Relaxed structures: Pm-3m LuPd(100) on Fm-3m NaCl(100)

5 cells of LuPd(100) on 4 of NaCl(100), with [02-1] along [011]; the film is strained by +3.4% and +3.4% in the plane and −3.0% along its normal. The learned potential PET-MAD placed the film on the substrate, for up to three pairs of terminations. DFT then relaxed up to 6 Å on each side of the interface, with the rest of the substrate held and the rest of the film rigid, and the same atoms of each slab alone.

The interface (28 Cl, 20 Lu, 28 Na and 20 Pd atoms), relaxed in r2SCAN+rVV10:
96
Lattice="7.8509 0 0 0 7.8509 0 0 0 44.8" pbc="T T F"
Cl 1.966 1.96 6.934
Cl 5.891 1.96 6.934
Cl 1.966 5.886 6.934
Cl 5.891 5.886 6.934
Na 0.003 3.925 7.04
Na 3.929 3.925 7.04
Na 0.003 7.85 7.04
Na 3.929 7.85 7.04
Na 1.974 1.968 9.748
Na 5.899 1.968 9.748
Na 1.974 5.893 9.748
Na 5.899 5.893 9.748
Cl 0.003 -0.001 9.779
Cl 3.928 -0.001 9.779
Cl 0.003 3.925 9.779
Cl 3.928 3.925 9.779
Na 0 0 12.546
Na 3.926 0 12.546
Cl 1.963 1.963 12.546
Cl 5.888 1.963 12.546
Na 0 3.926 12.546
Na 3.926 3.926 12.546
Cl 1.963 5.888 12.546
Cl 5.888 5.888 12.546
Cl 0 0 15.322
Cl 3.926 0 15.322
Na 1.963 1.963 15.322
Na 5.888 1.963 15.322
Cl 0 3.926 15.322
Cl 3.926 3.926 15.322
Na 1.963 5.888 15.322
Na 5.888 5.888 15.322
Na 0 0 18.098
Na 3.926 0 18.098
Cl 1.963 1.963 18.098
Cl 5.888 1.963 18.098
Na 0 3.926 18.098
Na 3.926 3.926 18.098
Cl 1.963 5.888 18.098
Cl 5.888 5.888 18.098
Na 1.965 1.95 20.879
Na 5.879 1.958 20.881
Cl 0.001 3.924 20.934
Cl 3.926 3.922 20.853
Na 1.975 5.888 20.879
Na 5.886 5.897 20.88
Cl 0.001 7.849 20.853
Cl 3.925 7.85 20.885
Na 3.924 3.918 23.56
Na 0.004 7.836 23.561
Cl 1.919 1.829 23.7
Cl 5.763 1.997 23.7
Na 7.849 3.92 23.74
Cl 2.091 5.842 23.695
Cl 5.926 6.008 23.694
Na 3.926 7.847 23.737
Lu 1.591 1.002 26.636
Lu 4.918 2.34 26.643
Lu 2.944 5.522 26.638
Lu 6.26 6.877 26.646
Lu 0.002 3.943 27.175
Pd 3.92 0.008 27.85
Pd 7.056 1.367 28.174
Pd 2.574 3.13 28.17
Pd 5.282 4.732 28.168
Pd 0.812 6.514 28.156
Lu 1.599 0.83 29.927
Lu 4.761 2.339 29.929
Lu 3.102 5.518 29.927
Lu 6.274 7.022 29.929
Lu 0.009 3.921 30.118
Pd 3.934 0.001 31.595
Pd 7.074 1.571 31.595
Pd 2.364 3.141 31.595
Pd 5.504 4.712 31.595
Pd 0.794 6.282 31.595
Lu 1.579 0.786 33.242
Lu 4.719 2.356 33.242
Lu 0.009 3.927 33.242
Lu 3.149 5.497 33.242
Lu 6.289 7.067 33.242
Pd 7.077 1.569 34.862
Pd 2.366 3.139 34.862
Pd 5.507 4.709 34.862
Pd 0.796 6.279 34.862
Pd 3.937 7.85 34.862
Lu 1.581 0.779 36.58
Lu 4.721 2.349 36.58
Lu 0.011 3.919 36.58
Lu 3.151 5.489 36.58
Lu 6.292 7.06 36.58
Pd 7.076 1.564 37.887
Pd 2.365 3.134 37.887
Pd 5.505 4.705 37.887
Pd 0.795 6.275 37.887
Pd 3.935 7.845 37.887

The strained slab of Pm-3m LuPd(100) alone (20 Lu and 20 Pd atoms), relaxed in r2SCAN+rVV10:
40
Lattice="7.8509 0 0 0 7.8509 0 0 0 25.6" pbc="T T F"
Lu 1.583 0.776 7.248
Lu 4.722 2.347 7.247
Lu 0.013 3.915 7.245
Lu 3.155 5.488 7.246
Lu 6.295 7.058 7.246
Pd 7.076 1.562 8.658
Pd 2.368 3.135 8.657
Pd 5.51 4.702 8.657
Pd 0.798 6.268 8.658
Pd 3.939 7.842 8.657
Lu 1.58 0.778 10.463
Lu 4.72 2.348 10.462
Lu 0.01 3.918 10.462
Lu 3.15 5.488 10.462
Lu 6.291 7.058 10.462
Pd 7.074 1.563 12.083
Pd 2.363 3.133 12.083
Pd 5.503 4.703 12.083
Pd 0.793 6.273 12.083
Pd 3.933 7.843 12.083
Lu 1.578 0.777 13.73
Lu 4.718 2.348 13.73
Lu 0.008 3.918 13.73
Lu 3.148 5.488 13.73
Lu 6.289 7.058 13.73
Pd 7.076 1.56 15.35
Pd 2.366 3.13 15.35
Pd 5.506 4.7 15.35
Pd 0.795 6.271 15.35
Pd 3.936 7.841 15.35
Lu 1.58 0.77 17.067
Lu 4.721 2.34 17.067
Lu 0.01 3.91 17.067
Lu 3.151 5.481 17.067
Lu 6.291 7.051 17.067
Pd 7.075 1.555 18.375
Pd 2.364 3.126 18.375
Pd 5.505 4.696 18.375
Pd 0.794 6.266 18.375
Pd 3.935 7.836 18.375

The interface (28 Cl, 20 Lu, 28 Na and 20 Pd atoms), relaxed in r2SCAN+rVV10:
96
Lattice="7.8509 0 0 0 7.8509 0 0 0 44.8" pbc="T T F"
Cl 1.966 1.96 7.149
Cl 5.891 1.96 7.149
Cl 1.966 5.886 7.149
Cl 5.891 5.886 7.149
Na 0.003 3.925 7.255
Na 3.929 3.925 7.255
Na 0.003 7.85 7.255
Na 3.929 7.85 7.255
Cl 0.003 -0.001 9.994
Cl 3.928 -0.001 9.994
Na 1.974 1.968 9.963
Na 5.899 1.968 9.963
Cl 0.003 3.925 9.994
Cl 3.928 3.925 9.994
Na 1.974 5.893 9.963
Na 5.899 5.893 9.963
Na 0 0 12.761
Na 3.926 0 12.761
Cl 1.963 1.963 12.761
Cl 5.888 1.963 12.761
Na 0 3.926 12.761
Na 3.926 3.926 12.761
Cl 1.963 5.888 12.761
Cl 5.888 5.888 12.761
Cl 0 0 15.537
Cl 3.926 0 15.537
Na 1.963 1.963 15.537
Na 5.888 1.963 15.537
Cl 0 3.926 15.537
Cl 3.926 3.926 15.537
Na 1.963 5.888 15.537
Na 5.888 5.888 15.537
Na 0 0 18.312
Na 3.926 0 18.312
Cl 1.963 1.963 18.312
Cl 5.888 1.963 18.312
Na 0 3.926 18.312
Na 3.926 3.926 18.312
Cl 1.963 5.888 18.312
Cl 5.888 5.888 18.312
Na 1.968 1.95 21.087
Na 5.877 1.954 21.087
Cl 3.925 3.924 21.11
Cl 7.85 3.924 21.08
Na 1.973 5.892 21.086
Na 5.882 5.897 21.086
Cl 3.925 7.848 21.113
Cl 7.85 7.848 21.11
Na 0.002 3.921 23.786
Cl 1.943 1.919 23.898
Cl 5.849 1.975 23.899
Na 3.926 3.918 23.889
Cl 2.001 5.865 23.902
Cl 5.904 5.923 23.903
Na 3.922 7.848 23.935
Na 7.847 7.848 23.889
Pd 1.621 0.826 26.513
Pd 4.755 2.249 26.512
Pd 3.034 5.543 26.509
Pd 6.173 6.947 26.505
Pd 7.813 3.891 26.692
Lu 7.048 1.491 27.844
Lu 2.365 3.122 27.844
Lu 5.42 4.663 27.849
Lu 0.739 6.288 27.845
Lu 3.897 7.817 27.885
Pd 1.545 0.768 29.504
Pd 4.696 2.315 29.504
Pd 3.091 5.468 29.502
Pd 6.246 7.015 29.5
Pd 7.819 3.889 29.568
Lu 7.035 1.535 31.155
Lu 2.324 3.105 31.155
Lu 5.465 4.676 31.155
Lu 0.754 6.246 31.155
Lu 3.894 7.816 31.155
Pd 1.539 0.75 32.802
Pd 4.68 2.32 32.802
Pd 7.82 3.89 32.802
Pd 3.109 5.461 32.802
Pd 6.25 7.031 32.802
Lu 7.039 1.539 34.421
Lu 2.329 3.109 34.421
Lu 5.469 4.68 34.421
Lu 0.759 6.25 34.421
Lu 3.899 7.82 34.421
Pd 1.543 0.746 36.186
Pd 4.684 2.317 36.186
Pd 7.824 3.887 36.186
Pd 3.113 5.457 36.186
Pd 6.254 7.027 36.186
Lu 7.042 1.533 37.643
Lu 2.331 3.103 37.643
Lu 5.471 4.674 37.643
Lu 0.761 6.244 37.643
Lu 3.901 7.814 37.643

The strained slab of Pm-3m LuPd(100) alone (20 Lu and 20 Pd atoms), relaxed in r2SCAN+rVV10:
40
Lattice="7.8509 0 0 0 7.8509 0 0 0 25.6" pbc="T T F"
Pd 1.533 0.75 7.309
Pd 4.674 2.321 7.309
Pd 7.814 3.891 7.309
Pd 3.103 5.461 7.309
Pd 6.244 7.031 7.309
Lu 7.029 1.535 8.576
Lu 2.318 3.106 8.576
Lu 5.459 4.676 8.576
Lu 0.748 6.246 8.576
Lu 3.889 7.816 8.576
Pd 1.533 0.751 10.268
Pd 4.674 2.321 10.268
Pd 7.814 3.891 10.268
Pd 3.103 5.462 10.268
Pd 6.244 7.032 10.268
Lu 7.028 1.537 11.879
Lu 2.318 3.107 11.879
Lu 5.458 4.678 11.879
Lu 0.747 6.248 11.879
Lu 3.888 7.818 11.879
Pd 1.532 0.752 13.526
Pd 4.673 2.322 13.526
Pd 7.813 3.892 13.526
Pd 3.103 5.463 13.526
Pd 6.243 7.033 13.526
Lu 7.033 1.541 15.144
Lu 2.322 3.111 15.144
Lu 5.463 4.682 15.144
Lu 0.752 6.252 15.144
Lu 3.892 7.822 15.144
Pd 1.537 0.748 16.909
Pd 4.677 2.319 16.909
Pd 7.817 3.889 16.909
Pd 3.107 5.459 16.909
Pd 6.247 7.029 16.909
Lu 7.035 1.535 18.366
Lu 2.324 3.105 18.366
Lu 5.465 4.676 18.366
Lu 0.754 6.246 18.366
Lu 3.895 7.816 18.366
